Relaxed surfaces of SiLi2MgTe4 (I-4)

Miller indices refer to the conventional cell with roughly a = 6.3 Å, c = 12.3 Å. A slab's termination, or an adsorbate's site, needn't be the most stable one. Unless it was free, the lattice is the bulk crystal's, which may come from another functional.

A (101) slab (6 Li, 3 Mg, 3 Si and 12 Te atoms), relaxed in r2SCAN with the first 11 atoms held:
24
Lattice="6.4403 0 0 -3.2201 6.77 0 0 0 30.4773" pbc="T T F"
Mg 0 6.326 11.409
Te -1.774 4.253 11.987
Li 0 2.175 12.825
Te 4.715 0.074 13.705
Li 3.22 4.794 14.241
Te 1.774 2.612 15.023
Si 3.22 0.643 15.658
Te -1.495 5.468 16.25
Mg 0 3.263 17.074
Te 4.667 1.19 17.652
Li 3.22 5.882 18.49
Te 4.321 3.069 7.792
Li -0.205 4.842 7.959
Li -0.312 1.396 8.878
Te 1.835 5.725 9.364
Si 3.25 3.684 9.977
Te 1.711 1.765 10.566
Te 1.484 3.813 19.324
Li 3.224 1.837 20.012
Te -1.416 6.343 20.555
Si 0.003 4.359 21.346
Te 4.899 2.508 22.03
Mg 6.107 0.05 22.196
Te 1.332 4.917 23.344

A (103) slab (8 Li, 4 Mg, 4 Si and 16 Te atoms), relaxed in r2SCAN with the first 12 atoms held:
32
Lattice="6.4403 0 0 -3.2201 11.3484 0 0 0 27.4511" pbc="T T F"
Te -1.446 8.272 11.43
Li 0 10.554 11.842
Te 1.495 1.249 12.401
Li 3.22 3.509 12.687
Te 1.446 5.728 12.998
Mg 3.22 7.812 13.532
Te 1.726 10.135 13.919
Si 0 0.768 14.377
Te 4.994 2.79 14.809
Li 0 5.071 15.222
Te -1.726 7.115 15.781
Li 0 9.375 16.067
Te -1.514 9.674 7.157
Te 1.771 2.393 8.005
Si 2.721 0.14 8.237
Li 3.032 4.694 8.827
Te 1.254 6.71 8.833
Li 3.133 8.74 9.257
Te 1.523 11.169 9.619
Mg -0.015 2.018 10.135
Te 4.947 4.282 10.642
Si 0.048 6.28 10.928
Te 1.391 0.226 16.406
Mg 3.427 2.023 16.978
Te 1.783 4.682 17.372
Si 3.139 6.805 17.797
Mg -0.028 6.652 18.176
Te 1.678 8.795 18.248
Li 6.256 0.207 18.674
Te 3.982 1.275 19.475
Li 3.498 3.831 19.727
Te 4.397 6.422 19.938
